Relaxed structures: Ibam SiS2(010) on P4/nmm BiOCl(001)

1 cell of SiS2(010) on 2 of BiOCl(001), with [100] along [110]; the film is strained by −0.4% and −1.3% in the plane and +1.6% along its normal. The learned potential PET-MAD placed the film on the substrate, for up to three pairs of terminations. DFT then relaxed up to 6 Å on each side of the interface, with the rest of the substrate held and the rest of the film rigid, and the same atoms of each slab alone.

The interface (12 Bi, 12 Cl, 12 O, 16 S and 8 Si atoms), relaxed in r2SCAN+rVV10:
60
Lattice="3.8929 3.8929 0 -3.8929 3.8929 0 0 0 53.76" pbc="T T F"
Cl -1.947 3.897 7.289
Cl 1.946 3.897 7.289
Bi -0.005 1.946 8.664
Bi -0.005 5.839 8.664
O -0.001 0.004 9.919
O -1.948 1.949 9.917
O 1.945 1.949 9.917
O -0.001 3.897 9.919
Bi -1.948 3.898 11.167
Bi 1.944 3.897 11.167
Cl 0 1.946 12.507
Cl 0 5.839 12.507
Cl -1.946 3.893 14.681
Cl 1.946 3.893 14.681
Bi 0 1.946 16.012
Bi 0 5.839 16.012
O 0 0 17.27
O -1.946 1.947 17.27
O 1.946 1.946 17.27
O 0 3.893 17.27
Bi -1.946 3.893 18.528
Bi 1.946 3.893 18.528
Cl 0 1.946 19.858
Cl 0 5.839 19.858
Cl -1.946 3.893 22.033
Cl 1.946 3.893 22.033
Bi 0.003 1.951 23.367
Bi -0.005 5.836 23.367
O 0 0 24.617
O -1.947 1.946 24.617
O 1.946 1.947 24.616
O 0 3.893 24.616
Bi -1.952 3.889 25.869
Bi 1.95 3.898 25.869
Cl -0.039 1.906 27.214
Cl 0.04 5.877 27.215
S 1.822 3.762 29.603
S -1.817 4.015 29.604
Si 0.002 3.889 30.711
Si -1.944 5.835 30.711
S 0.153 2.093 31.846
S -0.148 5.684 31.845
S -2.094 3.738 34.402
S 2.1 4.042 34.404
Si -3.889 3.891 35.54
Si 1.948 5.835 35.541
S -0.152 1.79 36.682
S 0.153 5.99 36.678
S 1.798 3.738 39.222
S -1.793 4.042 39.224
Si 0.004 3.891 40.36
Si -1.945 5.835 40.361
S 0.153 2.097 41.498
S -0.152 5.683 41.502
S -2.103 3.729 44.112
S 2.104 4.043 44.113
Si 1.946 5.833 45.259
Si 0 7.779 45.258
S -0.168 1.773 46.421
S 0.163 5.997 46.415

The strained slab of Ibam SiS2(010) alone (16 S and 8 Si atoms), relaxed in r2SCAN+rVV10:
24
Lattice="3.8929 3.8929 0 -3.8929 3.8929 0 0 0 30.24" pbc="T T F"
S 1.782 3.722 6.649
S -1.781 4.054 6.655
Si 0.002 3.889 7.811
Si -1.943 5.836 7.812
S 0.159 2.1 8.957
S -0.153 5.679 8.958
S -2.094 3.739 11.572
S 2.1 4.042 11.573
Si -3.889 3.892 12.709
Si 1.948 5.836 12.711
S 0.153 5.99 13.847
S -0.152 1.791 13.851
S 1.799 3.739 16.392
S -1.792 4.042 16.393
Si 0.004 3.892 17.529
Si -1.945 5.836 17.531
S 0.153 2.098 18.667
S -0.152 5.684 18.671
S -2.102 3.73 21.281
S 2.105 4.044 21.282
Si 1.947 5.833 22.428
Si 0.001 7.78 22.427
S -0.167 1.774 23.591
S 0.164 5.998 23.585
